Relaxed point defects in MoS2 (P63/mmc)

Each is one defect in a periodic cell, named by the atoms that it adds and removes. Nearby atoms may have rearranged, and its site needn't be the most stable one. Unless it was free, the lattice is the bulk crystal's, which may come from another functional.

One interstitial Hg atom (HgMo18S36, charge +2), relaxed in r2SCAN+rVV10:
55
Lattice="9.5191 0 0 4.7596 8.2438 0 0 0 12.4349" pbc="T T T"
Hg 4.761 8.224 0.001
S 4.751 0.9 1.69
S 3.169 3.638 1.69
S 6.332 3.638 1.689
S 9.507 3.628 1.688
S 7.911 6.392 1.687
S 11.103 6.393 1.686
S 1.593 0.904 1.783
S 7.9 0.908 1.778
S 4.751 6.359 1.778
Mo 7.918 4.551 3.239
Mo 11.092 4.551 3.236
Mo 9.504 7.302 3.234
Mo 3.186 1.819 3.26
Mo 6.305 1.816 3.265
Mo 9.503 1.82 3.293
Mo 4.744 4.522 3.264
Mo 6.345 7.29 3.293
Mo 12.663 7.292 3.289
S 1.594 0.901 4.825
S 4.747 0.885 4.811
S 7.903 0.898 4.827
S 3.156 3.64 4.81
S 6.343 3.642 4.812
S 9.509 3.66 4.805
S 4.746 6.366 4.826
S 7.943 6.376 4.804
S 11.073 6.375 4.802
S 3.205 1.833 7.634
S 6.335 1.831 7.632
S 9.532 1.842 7.609
S 4.769 4.547 7.631
S 7.936 4.565 7.624
S 11.122 4.568 7.626
S 6.375 7.31 7.608
S 9.531 7.322 7.625
S 12.683 7.307 7.61
Mo 1.615 0.916 9.146
Mo 7.933 0.917 9.143
Mo 4.775 6.388 9.142
Mo 4.773 0.905 9.201
Mo 3.186 3.656 9.2
Mo 6.36 3.656 9.197
Mo 9.535 3.686 9.172
Mo 7.973 6.391 9.171
Mo 11.093 6.389 9.176
S 3.175 1.814 10.75
S 6.367 1.815 10.748
S 9.528 1.848 10.658
S 4.771 4.579 10.747
S 7.946 4.57 10.747
S 11.109 4.569 10.746
S 6.378 7.3 10.657
S 9.527 7.307 10.746
S 12.685 7.305 10.653

One interstitial Hg atom (HgMo18S36), relaxed in r2SCAN+rVV10:
55
Lattice="9.5191 0 0 4.7596 8.2438 0 0 0 12.4349" pbc="T T T"
S 4.759 0.928 1.722
S 3.191 3.65 1.723
S 6.319 3.646 1.726
S 9.513 3.646 1.693
S 7.917 6.408 1.693
S 11.107 6.408 1.695
S 1.65 0.947 1.785
S 7.867 0.938 1.787
S 4.749 6.345 1.779
Mo 7.921 4.568 3.249
Mo 11.099 4.565 3.248
Mo 9.507 7.318 3.25
Mo 3.199 1.84 3.319
Mo 6.314 1.839 3.322
Mo 9.514 1.83 3.283
Mo 4.754 4.546 3.323
Mo 6.347 7.317 3.283
Mo 12.673 7.314 3.289
S 1.588 0.914 4.837
S 4.756 0.88 4.848
S 7.928 0.913 4.841
S 3.15 3.672 4.85
S 6.357 3.669 4.849
S 9.513 3.67 4.803
S 4.757 6.407 4.84
S 7.939 6.395 4.806
S 11.081 6.391 4.807
S 6.34 1.849 7.622
S 9.522 1.837 7.588
S 3.198 1.852 7.621
S 4.765 4.574 7.625
S 7.922 4.575 7.581
S 11.127 4.571 7.579
S 6.351 7.331 7.588
S 12.69 7.33 7.59
S 9.521 7.363 7.58
Mo 1.606 0.93 9.14
Mo 7.932 0.927 9.145
Mo 9.524 3.697 9.106
Mo 4.765 6.414 9.145
Mo 7.964 6.405 9.108
Mo 11.078 6.403 9.108
Mo 4.772 0.926 9.178
Mo 3.179 3.68 9.18
Mo 6.357 3.676 9.18
S 9.53 1.898 10.649
S 6.41 7.307 10.643
S 12.627 7.297 10.64
S 3.172 1.836 10.733
S 6.362 1.835 10.735
S 4.765 4.598 10.736
S 7.959 4.597 10.703
S 11.088 4.594 10.705
S 9.52 7.315 10.706
Hg 14.272 8.242 12.432

One interstitial Hg atom (HgMo18S36, charge +1, atomic moments summing to 0.8 μB), relaxed in r2SCAN+rVV10:
55
Lattice="9.5191 0 0 4.7596 8.2438 0 0 0 12.4349" pbc="T T T"
Hg 4.76 8.225 0
S 4.752 0.904 1.708
S 3.176 3.634 1.708
S 6.322 3.632 1.709
S 9.506 3.627 1.692
S 7.911 6.391 1.692
S 11.101 6.39 1.693
S 1.621 0.916 1.787
S 7.88 0.912 1.783
S 4.746 6.341 1.78
Mo 7.916 4.549 3.245
Mo 11.092 4.548 3.244
Mo 9.502 7.3 3.244
Mo 3.19 1.82 3.293
Mo 6.307 1.818 3.295
Mo 9.505 1.814 3.29
Mo 4.746 4.523 3.296
Mo 6.343 7.294 3.29
Mo 12.665 7.292 3.29
S 1.588 0.897 4.834
S 4.75 0.872 4.832
S 7.912 0.895 4.836
S 3.15 3.646 4.832
S 6.347 3.645 4.832
S 9.508 3.654 4.806
S 4.748 6.376 4.835
S 7.937 6.376 4.807
S 11.074 6.373 4.806
S 3.204 1.834 7.629
S 6.341 1.832 7.629
S 9.53 1.832 7.6
S 4.77 4.553 7.63
S 7.932 4.562 7.604
S 11.128 4.561 7.604
S 6.366 7.313 7.6
S 9.529 7.335 7.604
S 12.69 7.31 7.602
Mo 1.613 0.915 9.145
Mo 7.936 0.914 9.146
Mo 9.532 3.684 9.14
Mo 4.773 6.393 9.145
Mo 7.971 6.39 9.14
Mo 11.089 6.388 9.142
Mo 4.776 0.908 9.191
Mo 3.186 3.66 9.191
Mo 6.362 3.658 9.19
S 12.658 7.291 10.648
S 3.177 1.817 10.743
S 6.367 1.817 10.743
S 9.532 1.866 10.656
S 4.772 4.581 10.743
S 7.955 4.576 10.727
S 11.102 4.574 10.727
S 6.398 7.295 10.652
S 9.527 7.304 10.727

One interstitial Hg atom (HgMo18S36, charge +2), relaxed in HSE06:
55
Lattice="9.5191 0 0 4.7596 8.2438 0 0 0 12.4349" pbc="T T T"
Hg 4.761 8.225 0
S 4.75 0.899 1.718
S 3.167 3.637 1.717
S 6.33 3.637 1.717
S 9.505 3.627 1.718
S 7.91 6.391 1.718
S 11.102 6.391 1.717
S 1.583 0.897 1.799
S 7.906 0.902 1.794
S 4.749 6.367 1.795
Mo 11.09 4.549 3.24
Mo 7.917 4.551 3.243
Mo 9.502 7.3 3.239
Mo 3.178 1.815 3.256
Mo 6.309 1.813 3.261
Mo 9.501 1.818 3.295
Mo 4.742 4.526 3.261
Mo 6.343 7.289 3.295
Mo 12.661 7.29 3.291
S 1.594 0.9 4.801
S 4.746 0.887 4.784
S 7.901 0.897 4.804
S 3.157 3.638 4.784
S 6.339 3.641 4.786
S 9.507 3.659 4.783
S 4.745 6.364 4.803
S 7.941 6.376 4.782
S 11.071 6.374 4.78
S 9.533 1.844 7.632
S 7.939 4.567 7.649
S 6.378 7.31 7.632
S 12.684 7.307 7.634
S 3.207 1.834 7.655
S 6.337 1.832 7.653
S 4.771 4.548 7.652
S 11.121 4.569 7.652
S 9.533 7.321 7.652
Mo 1.617 0.917 9.144
Mo 7.935 0.919 9.141
Mo 4.777 6.389 9.14
Mo 4.776 0.907 9.196
Mo 3.188 3.658 9.195
Mo 6.361 3.657 9.193
Mo 9.536 3.681 9.175
Mo 7.97 6.394 9.174
Mo 11.1 6.393 9.18
S 9.529 1.84 10.641
S 6.372 7.305 10.64
S 12.695 7.31 10.637
S 3.176 1.816 10.718
S 6.368 1.816 10.717
S 4.773 4.581 10.717
S 7.947 4.571 10.719
S 11.111 4.57 10.718
S 9.528 7.309 10.718

One interstitial Hg atom (HgMo18S36, charge +1, atomic moments summing to 0.8 μB), relaxed in HSE06:
55
Lattice="9.5191 0 0 4.7596 8.2438 0 0 0 12.4349" pbc="T T T"
Hg 4.76 8.226 0
S 4.751 0.904 1.74
S 3.176 3.633 1.74
S 6.32 3.63 1.74
S 9.505 3.626 1.725
S 7.91 6.389 1.725
S 11.1 6.388 1.726
S 1.615 0.912 1.808
S 7.883 0.908 1.804
S 4.745 6.346 1.801
Mo 3.184 1.816 3.296
Mo 6.31 1.815 3.297
Mo 9.503 1.812 3.293
Mo 4.745 4.527 3.297
Mo 7.915 4.548 3.252
Mo 11.09 4.546 3.251
Mo 6.341 7.292 3.293
Mo 9.5 7.298 3.251
Mo 12.663 7.291 3.294
S 1.587 0.896 4.812
S 4.749 0.872 4.809
S 7.912 0.893 4.814
S 3.15 3.646 4.809
S 6.345 3.644 4.81
S 9.506 3.653 4.786
S 4.747 6.376 4.814
S 7.936 6.374 4.786
S 11.073 6.372 4.786
S 3.205 1.836 7.65
S 6.343 1.833 7.649
S 9.531 1.832 7.621
S 4.772 4.555 7.65
S 7.933 4.563 7.625
S 11.128 4.562 7.626
S 6.366 7.314 7.621
S 9.529 7.335 7.626
S 12.692 7.312 7.623
Mo 1.615 0.917 9.141
Mo 7.937 0.915 9.142
Mo 9.533 3.68 9.138
Mo 4.775 6.395 9.143
Mo 7.968 6.392 9.138
Mo 11.094 6.391 9.14
Mo 4.778 0.91 9.185
Mo 3.188 3.662 9.185
Mo 6.363 3.659 9.184
S 9.533 1.861 10.635
S 6.395 7.299 10.632
S 12.663 7.295 10.628
S 3.178 1.819 10.71
S 6.368 1.819 10.711
S 4.773 4.582 10.711
S 7.958 4.577 10.695
S 11.102 4.575 10.696
S 9.528 7.304 10.696

One interstitial Hg atom (HgMo18S36), relaxed in HSE06:
55
Lattice="9.5191 0 0 4.7596 8.2438 0 0 0 12.4349" pbc="T T T"
S 9.511 3.645 1.726
S 7.916 6.406 1.727
S 11.104 6.405 1.729
S 1.645 0.942 1.809
S 4.757 0.928 1.756
S 7.87 0.933 1.809
S 3.19 3.648 1.756
S 6.316 3.644 1.759
S 4.747 6.349 1.803
Mo 3.194 1.837 3.325
Mo 6.316 1.836 3.328
Mo 9.511 1.827 3.288
Mo 4.753 4.549 3.328
Mo 7.919 4.565 3.256
Mo 11.096 4.562 3.256
Mo 6.344 7.315 3.288
Mo 9.504 7.316 3.257
Mo 12.671 7.312 3.294
S 1.586 0.912 4.818
S 4.756 0.878 4.828
S 7.927 0.91 4.822
S 3.149 3.671 4.828
S 6.354 3.667 4.828
S 9.511 3.667 4.784
S 4.755 6.406 4.822
S 7.937 6.393 4.787
S 11.079 6.389 4.787
S 9.523 1.838 7.607
S 3.2 1.855 7.641
S 6.342 1.851 7.641
S 4.767 4.577 7.644
S 7.924 4.577 7.6
S 11.129 4.572 7.6
S 6.351 7.334 7.607
S 12.692 7.332 7.61
S 9.522 7.365 7.601
Mo 1.608 0.932 9.134
Mo 7.934 0.929 9.14
Mo 9.526 3.695 9.1
Mo 4.767 6.417 9.14
Mo 7.962 6.409 9.101
Mo 11.084 6.406 9.102
Mo 4.774 0.928 9.17
Mo 3.183 3.682 9.172
Mo 6.359 3.679 9.172
S 9.532 1.895 10.626
S 6.408 7.312 10.62
S 12.633 7.301 10.617
S 3.174 1.839 10.699
S 6.363 1.838 10.701
S 4.767 4.599 10.702
S 7.962 4.6 10.67
S 11.088 4.596 10.672
S 9.521 7.316 10.673
Hg 14.274 8.243 12.432
